Relaxed structures from a DFT study of vanadium (V, which isn't a vacancy) on Ni's site in Ni (Fm-3m)

They can include metastable forms and reference structures, such as a clean host or a free molecule. Learned potentials proposed many of the starting structures, and made any amorphous part.

A periodic cell (Ni107V, net moment 69.7 μB), relaxed in RPBE:
108
Lattice="0 -10.6589 0 -10.6589 0 0 0 0 -10.6589" pbc="T T T"
Ni -8.889 -10.657 -8.888
Ni -1.778 -10.657 -8.888
Ni -7.107 -8.883 -8.888
Ni -3.56 -8.883 -8.888
V -0.004 -8.883 -8.888
Ni -8.889 -7.109 -8.888
Ni -5.333 -7.105 -8.888
Ni -1.778 -7.109 -8.888
Ni -7.097 -5.317 -8.888
Ni -3.57 -5.317 -8.888
Ni -0.004 -5.326 -8.888
Ni -8.885 -3.553 -8.888
Ni -5.333 -3.553 -8.888
Ni -1.782 -3.553 -8.888
Ni -7.097 -1.789 -8.888
Ni -3.57 -1.789 -8.888
Ni -0.004 -1.78 -8.888
Ni -5.333 -0.002 -8.888
Ni -0.004 -10.657 -7.114
Ni -8.889 -8.883 -7.114
Ni -5.333 -8.883 -7.11
Ni -1.778 -8.883 -7.114
Ni -7.11 -7.106 -7.111
Ni -3.556 -7.106 -7.111
Ni -0.004 -7.109 -7.114
Ni -8.886 -5.33 -7.111
Ni -5.333 -5.331 -7.109
Ni -1.781 -5.33 -7.111
Ni -7.111 -3.553 -7.109
Ni -3.556 -3.553 -7.109
Ni -0.004 -3.553 -7.11
Ni -8.886 -1.776 -7.111
Ni -5.333 -1.776 -7.109
Ni -1.781 -1.776 -7.111
Ni -7.11 0 -7.112
Ni -3.557 -0.001 -7.111
Ni -7.097 -8.883 -5.323
Ni -3.57 -8.883 -5.323
Ni -0.004 -8.883 -5.332
Ni -8.886 -7.106 -5.336
Ni -5.333 -7.103 -5.336
Ni -1.781 -7.106 -5.336
Ni -7.11 -5.33 -5.335
Ni -3.557 -5.33 -5.335
Ni -0.004 -5.317 -5.323
Ni -8.884 -3.553 -5.336
Ni -5.333 -3.553 -5.335
Ni -1.783 -3.553 -5.336
Ni -7.11 -1.777 -5.335
Ni -3.557 -1.777 -5.335
Ni -0.004 -1.789 -5.323
Ni -8.886 -0.001 -5.336
Ni -5.333 -0.003 -5.336
Ni -1.781 -0.001 -5.336
Ni -8.885 -8.883 -3.559
Ni -5.333 -8.883 -3.559
Ni -1.782 -8.883 -3.559
Ni -7.111 -7.103 -3.559
Ni -3.556 -7.103 -3.559
Ni -0.004 -7.105 -3.559
Ni -8.884 -5.331 -3.559
Ni -5.334 -5.329 -3.559
Ni -1.783 -5.331 -3.559
Ni -7.109 -3.553 -3.559
Ni -3.558 -3.553 -3.559
Ni -0.004 -3.553 -3.559
Ni -8.884 -1.776 -3.559
Ni -5.334 -1.777 -3.559
Ni -1.783 -1.776 -3.559
Ni -7.111 -0.003 -3.559
Ni -3.556 -0.003 -3.559
Ni -0.004 -0.002 -3.559
Ni -7.097 -8.883 -1.795
Ni -3.57 -8.883 -1.795
Ni -0.004 -8.883 -1.786
Ni -8.886 -7.106 -1.782
Ni -5.334 -7.103 -1.781
Ni -1.781 -7.106 -1.782
Ni -7.11 -5.33 -1.782
Ni -3.557 -5.33 -1.782
Ni -0.004 -5.317 -1.795
Ni -8.884 -3.553 -1.781
Ni -5.333 -3.553 -1.783
Ni -1.783 -3.553 -1.781
Ni -7.11 -1.777 -1.782
Ni -3.557 -1.777 -1.782
Ni -0.004 -1.789 -1.795
Ni -8.886 0 -1.782
Ni -5.333 -0.003 -1.781
Ni -1.781 0 -1.782
Ni -0.004 -10.657 -0.003
Ni -8.889 -8.883 -0.003
Ni -5.333 -8.883 -0.007
Ni -1.778 -8.883 -0.003
Ni -7.11 -7.106 -0.006
Ni -3.556 -7.106 -0.006
Ni -0.004 -7.109 -0.003
Ni -8.886 -5.33 -0.006
Ni -5.333 -5.331 -0.009
Ni -1.781 -5.33 -0.006
Ni -7.111 -3.553 -0.009
Ni -3.556 -3.553 -0.009
Ni -0.004 -3.553 -0.007
Ni -8.886 -1.776 -0.006
Ni -5.333 -1.776 -0.009
Ni -1.781 -1.776 -0.006
Ni -7.11 0 -0.006
Ni -3.556 0 -0.006

A periodic cell (Ni107V, net moment 66.7 μB), relaxed in RPBE:
108
Lattice="0 -10.6589 0 -10.6589 0 0 0 0 -10.6589" pbc="T T T"
Ni 0 -10.656 -10.656
Ni -8.885 -8.882 -10.656
Ni -1.774 -8.882 -10.656
Ni 0 -7.108 -10.656
Ni -8.885 -10.656 -8.882
Ni -1.774 -10.656 -8.882
Ni -7.103 -8.882 -8.882
Ni -3.556 -8.882 -8.882
V 0 -8.882 -8.882
Ni -8.885 -7.108 -8.882
Ni -5.329 -7.105 -8.882
Ni -1.774 -7.108 -8.882
Ni -7.094 -5.317 -8.882
Ni -3.565 -5.317 -8.882
Ni 0 -5.326 -8.882
Ni -8.881 -3.553 -8.882
Ni -5.329 -3.553 -8.882
Ni -1.778 -3.553 -8.882
Ni -7.094 -1.789 -8.882
Ni -3.565 -1.789 -8.882
Ni 0 -1.78 -8.882
Ni -5.329 -0.001 -8.882
Ni 0 -10.656 -7.108
Ni -8.885 -8.882 -7.108
Ni -5.329 -8.882 -7.105
Ni -1.774 -8.882 -7.108
Ni -7.106 -7.106 -7.106
Ni -3.553 -7.106 -7.106
Ni 0 -7.108 -7.108
Ni -8.882 -5.33 -7.106
Ni -5.329 -5.33 -7.103
Ni -1.777 -5.33 -7.106
Ni -7.107 -3.553 -7.103
Ni -3.552 -3.553 -7.103
Ni 0 -3.553 -7.105
Ni -8.882 -1.776 -7.106
Ni -5.329 -1.775 -7.103
Ni -1.777 -1.776 -7.106
Ni -7.106 0 -7.106
Ni -3.553 0 -7.106
Ni -7.094 -8.882 -5.317
Ni -3.565 -8.882 -5.317
Ni 0 -8.882 -5.326
Ni -8.882 -7.106 -5.33
Ni -5.329 -7.103 -5.33
Ni -1.777 -7.106 -5.33
Ni -7.106 -5.33 -5.33
Ni -3.553 -5.33 -5.33
Ni 0 -5.317 -5.317
Ni -8.88 -3.553 -5.33
Ni -5.329 -3.553 -5.329
Ni -1.779 -3.553 -5.33
Ni -7.106 -1.776 -5.33
Ni -3.553 -1.776 -5.33
Ni 0 -1.789 -5.317
Ni -8.882 0 -5.33
Ni -5.329 -0.003 -5.33
Ni -1.777 0 -5.33
Ni -8.881 -8.882 -3.553
Ni -5.329 -8.882 -3.553
Ni -1.778 -8.882 -3.553
Ni -7.107 -7.103 -3.553
Ni -3.552 -7.103 -3.553
Ni 0 -7.105 -3.553
Ni -8.88 -5.33 -3.553
Ni -5.329 -5.329 -3.553
Ni -1.779 -5.33 -3.553
Ni -7.105 -3.553 -3.553
Ni -3.554 -3.553 -3.553
Ni 0 -3.553 -3.553
Ni -8.88 -1.775 -3.553
Ni -5.329 -1.777 -3.553
Ni -1.779 -1.775 -3.553
Ni -7.107 -0.003 -3.553
Ni -3.552 -0.003 -3.553
Ni 0 -0.001 -3.553
Ni -7.094 -8.882 -1.789
Ni -3.565 -8.882 -1.789
Ni 0 -8.882 -1.78
Ni -8.882 -7.106 -1.776
Ni -5.329 -7.103 -1.775
Ni -1.777 -7.106 -1.776
Ni -7.106 -5.33 -1.776
Ni -3.553 -5.33 -1.776
Ni 0 -5.317 -1.789
Ni -8.88 -3.553 -1.775
Ni -5.329 -3.553 -1.777
Ni -1.779 -3.553 -1.775
Ni -7.106 -1.776 -1.776
Ni -3.553 -1.776 -1.776
Ni 0 -1.789 -1.789
Ni -8.882 0 -1.776
Ni -5.329 -0.003 -1.775
Ni -1.777 0 -1.776
Ni -5.329 -8.882 -0.001
Ni -7.106 -7.106 0
Ni -3.553 -7.106 0
Ni -8.882 -5.33 0
Ni -5.329 -5.33 -0.003
Ni -1.777 -5.33 0
Ni -7.107 -3.553 -0.003
Ni -3.552 -3.553 -0.003
Ni 0 -3.553 -0.001
Ni -8.882 -1.776 0
Ni -5.329 -1.775 -0.003
Ni -1.777 -1.776 0
Ni -7.106 0 0
Ni -3.553 0 0

A periodic cell (Ni107V, net moment 62.8 μB), relaxed in PBEsol:
108
Lattice="0 -10.388 0 -10.388 0 0 0 0 -10.388" pbc="T T T"
Ni -6.923 -8.657 -8.657
Ni -3.465 -8.657 -8.657
V 0 -8.657 -8.657
Ni -8.657 -6.926 -8.657
Ni -5.194 -6.924 -8.657
Ni -1.731 -6.926 -8.657
Ni -6.914 -5.183 -8.657
Ni -3.474 -5.183 -8.657
Ni 0 -5.192 -8.657
Ni -8.655 -3.463 -8.657
Ni -5.194 -3.463 -8.657
Ni -1.733 -3.463 -8.657
Ni -6.914 -1.743 -8.657
Ni -3.474 -1.743 -8.657
Ni 0 -1.734 -8.657
Ni -8.657 0 -8.657
Ni -5.194 -0.001 -8.657
Ni -1.731 0 -8.657
Ni -8.657 -8.657 -6.926
Ni -5.194 -8.657 -6.924
Ni -1.731 -8.657 -6.926
Ni -6.925 -6.925 -6.925
Ni -3.463 -6.925 -6.925
Ni 0 -6.926 -6.926
Ni -8.656 -5.193 -6.925
Ni -5.194 -5.194 -6.923
Ni -1.732 -5.193 -6.925
Ni -6.926 -3.463 -6.923
Ni -3.462 -3.463 -6.923
Ni 0 -3.463 -6.924
Ni -8.656 -1.732 -6.925
Ni -5.194 -1.731 -6.923
Ni -1.732 -1.732 -6.925
Ni -6.925 0 -6.925
Ni -3.463 0 -6.925
Ni 0 0 -6.926
Ni -6.914 -8.657 -5.183
Ni -3.474 -8.657 -5.183
Ni 0 -8.657 -5.192
Ni -8.656 -6.925 -5.193
Ni -5.194 -6.923 -5.194
Ni -1.732 -6.925 -5.193
Ni -6.925 -5.194 -5.194
Ni -3.463 -5.194 -5.194
Ni 0 -5.183 -5.183
Ni -8.654 -3.463 -5.194
Ni -5.194 -3.463 -5.193
Ni -1.734 -3.463 -5.194
Ni -6.925 -1.731 -5.194
Ni -3.463 -1.731 -5.194
Ni 0 -1.743 -5.183
Ni -8.656 0 -5.193
Ni -5.194 -0.003 -5.194
Ni -1.732 0 -5.193
Ni -8.655 -8.657 -3.463
Ni -5.194 -8.657 -3.463
Ni -1.733 -8.657 -3.463
Ni -6.926 -6.923 -3.463
Ni -3.462 -6.923 -3.463
Ni 0 -6.924 -3.463
Ni -8.654 -5.194 -3.463
Ni -5.194 -5.193 -3.463
Ni -1.734 -5.194 -3.463
Ni -6.925 -3.463 -3.463
Ni -3.463 -3.463 -3.463
Ni 0 -3.463 -3.463
Ni -8.654 -1.731 -3.463
Ni -5.194 -1.732 -3.463
Ni -1.734 -1.731 -3.463
Ni -6.926 -0.003 -3.463
Ni -3.462 -0.003 -3.463
Ni 0 -0.001 -3.463
Ni -6.914 -8.657 -1.743
Ni -3.474 -8.657 -1.743
Ni 0 -8.657 -1.734
Ni -8.656 -6.925 -1.732
Ni -5.194 -6.923 -1.731
Ni -1.732 -6.925 -1.732
Ni -6.925 -5.194 -1.731
Ni -3.463 -5.194 -1.731
Ni 0 -5.183 -1.743
Ni -8.654 -3.463 -1.731
Ni -5.194 -3.463 -1.732
Ni -1.734 -3.463 -1.731
Ni -6.925 -1.731 -1.731
Ni -3.463 -1.731 -1.731
Ni 0 -1.743 -1.743
Ni -8.656 0 -1.732
Ni -5.194 -0.003 -1.731
Ni -1.732 0 -1.732
Ni -8.657 -8.657 0
Ni -5.194 -8.657 -0.001
Ni -1.731 -8.657 0
Ni -6.925 -6.925 0
Ni -3.463 -6.925 0
Ni 0 -6.926 0
Ni -8.656 -5.193 0
Ni -5.194 -5.194 -0.003
Ni -1.732 -5.193 0
Ni -6.926 -3.463 -0.003
Ni -3.462 -3.463 -0.003
Ni 0 -3.463 -0.001
Ni -8.656 -1.732 0
Ni -5.194 -1.731 -0.003
Ni -1.732 -1.732 0
Ni -6.925 0 0
Ni -3.463 0 0
Ni 0 0 0
